Relaxed crystal structures

Y2ScNi (Pnma), relaxed in PBEsol:
{"group": "Pnma", "cell": {"a": 6.598, "b": 9.145, "c": 6.18}, "sites": [["Y", "8d", 0.1863, 0.0637, 0.1825], ["Sc", "4c", 0.0391, 0.25, 0.6376], ["Ni", "4c", 0.396, 0.25, 0.4772]]}

Y2ScPt (Pnma), relaxed in r2SCAN:
{"group": "Pnma", "cell": {"a": 6.862, "b": 9.326, "c": 6.456}, "sites": [["Y", "8d", 0.1876, 0.06, 0.1896], ["Sc", "4c", 0.0366, 0.25, 0.6281], ["Pt", "4c", 0.3984, 0.25, 0.4832]]}

Sc3Pt2In3 (Cmcm), relaxed in r2SCAN:
{"group": "Cmcm", "cell": {"a": 4.519, "b": 10.501, "c": 14.092}, "sites": [["Sc", "8f", 0, 0.4372, 0.1138], ["Sc", "4c", 0, 0.1729, 0.25], ["Pt", "8f", 0, 0.6978, 0.1214], ["In", "8f", 0, 0.1348, 0.0302], ["In", "4c", 0, 0.8862, 0.25]]}

Sc5S7 (P-1), relaxed in r2SCAN:
{"group": "P-1", "cell": {"a": 6.401, "b": 6.359, "c": 6.357, "alpha": 99.66, "beta": 99.97, "gamma": 99.01}, "sites": [["Sc", "1a", 0, 0, 0], ["Sc", "2i", 0.8501, 0.4312, 0.7174], ["Sc", "2i", 0.7021, 0.8492, 0.4188], ["S", "2i", 0.9353, 0.2126, 0.3611], ["S", "2i", 0.7997, 0.6488, 0.0747], ["S", "2i", 0.65, 0.074, 0.7764], ["S", "1h", 0.5, 0.5, 0.5]]}
